Relaxed point defects in InBO3 (R32)

Each is one defect in a periodic cell, named by the atoms that it adds and removes. Nearby atoms may have rearranged, and its site needn't be the most stable one. Unless it was free, the lattice is the bulk crystal's, which may come from another functional.

One O vacancy (B24In24O71), relaxed in r2SCAN:
119
Lattice="0 11.3184 2.6441 -9.802 5.6592 -2.6441 9.802 -11.3184 13.2203" pbc="T T T"
B -4.893 2.843 -1.258
O -8.103 5.512 -1.344
B -7.344 6.635 -1.327
In -7.555 13.059 0.044
In -7.532 3.977 0.086
B -5.758 6.531 0.326
O -4.974 7.45 0.878
O -6.564 5.732 1.075
B -2.095 1.73 1.229
O -2.621 2.971 1.163
O -7.687 8.987 1.207
O -7.968 11.34 1.248
O -2.882 0.611 1.258
O -0.722 1.524 1.337
O -1.499 5.682 1.309
B -0.11 5.67 1.316
B -7.138 10.23 1.258
O -5.761 10.373 1.299
O -2.49 8.36 1.377
O -6.254 14.164 1.427
In 0.374 2.848 2.634
In -4.949 2.913 2.623
In -2.561 6.822 2.743
In -4.53 11.392 2.693
O -3.009 5.049 3.83
B -2.21 3.934 3.928
O -0.825 4.127 3.857
O -4.233 7.294 3.898
B -4.894 8.488 3.856
O -4.17 9.639 3.858
O 0.651 -1.177 3.986
O -3.967 -0.072 4.005
O -1.404 -0.039 3.98
B -0.046 -0.004 3.971
O 0.594 1.206 3.973
O -0.97 7.222 4.033
B -0.357 8.479 4.029
O 0.995 8.483 4.039
O -1.054 9.658 3.969
O -5.982 12.011 3.976
O -2.807 2.728 4.065
In 2.29 1.63 5.196
In 0.379 -2.859 5.294
In -2.665 1.076 5.296
In -4.562 5.67 5.269
In -0.044 5.65 5.271
In -2.653 10.24 5.261
O -0.928 -1.733 6.503
B -0.372 2.817 6.537
O 0.975 2.837 6.459
O 3.542 2.83 6.456
O -1.037 4.036 6.536
O -3.058 8.567 6.546
B -2.292 -1.759 6.572
O 1.685 0.118 6.566
O -1.036 1.602 6.623
O -2.957 6.232 6.563
B 2.513 6.648 6.612
B -2.287 7.421 6.596
O 3.801 -4.572 6.745
O 1.867 -2.215 6.732
B 2.498 -1.012 6.715
O -2.906 -0.553 6.7
O 1.571 5.613 6.672
O -0.916 7.362 6.657
O 2.038 7.932 6.658
O 3.841 -0.93 6.758
In 2.234 3.919 7.828
In -2.6 4.568 7.832
In 2.263 -3.942 7.945
In -0.037 0.044 7.853
O -0.925 -1.553 9.101
O 1.903 2.239 9.147
B -0.377 -2.835 9.179
O 1.88 -0.091 9.24
B 2.611 1.085 9.214
O 3.997 1.163 9.248
O 3.861 4.315 9.18
O 0.624 4.453 9.193
B -0.033 5.647 9.231
O -1.405 5.673 9.194
O 1.934 -5.602 9.252
O 0.952 -2.955 9.336
O 3.529 -2.881 9.335
B 4.885 -2.833 9.31
O 5.545 -1.642 9.263
O -0.883 1.592 9.336
B 4.471 5.577 9.282
O 0.639 6.825 9.303
O 5.605 -3.994 9.364
In 0.047 -5.596 10.535
In 2.209 -1.723 10.548
In 4.866 2.856 10.501
In 5.278 -5.68 10.591
In 0.39 2.831 10.56
O 8.68 -9.651 11.838
O 0.54 -1.189 11.808
O 3.735 -1.093 11.846
O 1.985 -3.443 11.858
O 6.922 -2.683 11.862
B 4.437 0.083 11.854
O 3.913 1.346 11.92
O 6.711 2.757 11.864
O 2.001 3.36 11.87
B 2.66 4.547 11.893
O 4.048 4.501 11.924
O 5.577 -7.281 11.987
B 7.548 -3.918 11.972
O 5.801 -0.11 11.96
O 0.581 1.187 11.954
O 6.762 -5.029 12.052
O 3.871 -4.855 12.105
In 7.331 -6.811 13.073
In 5.371 -2.074 13.248
In 7.14 1.119 13.157
O 6.804 -0.707 14.4
O 9.103 -1.384 14.473
O 5.601 1.671 14.542
B 7.768 -1.692 14.572
